Relaxed point defects in Ag3PO4 (P-43n)

Each is one defect in a periodic cell, named by the atoms that it adds and removes. Nearby atoms may have rearranged, and its site needn't be the most stable one. Unless it was free, the lattice is the bulk crystal's, which may come from another functional.

One O vacancy (Ag24O31P8), relaxed in r2SCAN:
63
Lattice="6.0192 -6.0192 -6.0192 6.0192 6.0192 -6.0192 6.0192 6.0192 6.0192" pbc="T T T"
O 11.138 -0.646 -11.03
Ag 12.306 1.259 -9.434
P 9.041 -2.932 -8.992
P 9.066 3.021 -8.951
O 9.962 -2.044 -8.088
O 9.969 3.943 -8.063
O 8.251 2.093 -8.016
Ag 8.999 0.005 -7.784
O 11.43 0.916 -7.222
O 7.028 5.119 -6.666
O 12.808 5.132 -6.73
O 6.935 -1.203 -6.627
Ag 10.274 2.98 -6.015
Ag 13.189 3.087 -5.993
P 6.073 -0.145 -5.917
Ag 7.199 2.949 -5.95
Ag 7.278 -3.415 -5.752
O 11.151 -0.711 -5.249
O 13.005 0.976 -5.219
O 6.995 0.8 -5.053
O 10.835 5.411 -5.103
O 5.06 -0.832 -4.967
O 12.838 6.986 -5.044
Ag 9.107 0.026 -4.869
Ag 14.987 6.089 -4.84
Ag 8.623 6.287 -4.761
O 3.94 -3.835 -3.874
O 10.041 2.231 -3.927
O 8.165 3.94 -3.835
O 14.131 4.022 -3.788
O 8.169 -2.003 -3.72
Ag 12.108 1.18 -3.07
Ag 6.062 1.22 -3.011
P 9.107 3.046 -2.998
Ag 6.063 4.232 -2.991
Ag 12.043 4.255 -3.039
Ag 6.063 -1.815 -2.931
Ag 12.064 7.17 -2.932
O 2.184 2.145 -2.079
O 8.284 2.093 -2.097
O 9.995 3.95 -2.076
O 8.319 8.169 -2.003
Ag 3.028 0.044 -1.787
Ag 9.062 0.044 -1.763
Ag 9.107 6.063 -1.815
O 5.187 1.052 -0.96
O 11.392 1.008 -0.9
O 11.328 6.789 -0.887
O 7.072 5.06 -0.832
P 6.121 6.073 -0.145
Ag 7.239 3.008 0.043
Ag 10.251 3.028 0.044
Ag 4.204 3.088 0.044
Ag 10.275 9.062 0.044
P 0.113 0.113 0.113
P 5.874 0.102 0.054
Ag 9.027 6.062 1.22
O 9.942 8.284 2.093
O 4.017 2.3 2.15
O 8.112 3.923 2.265
Ag 6.064 4.256 3.043
P 3.1 3.1 3.1
O 4.012 4.012 4.012
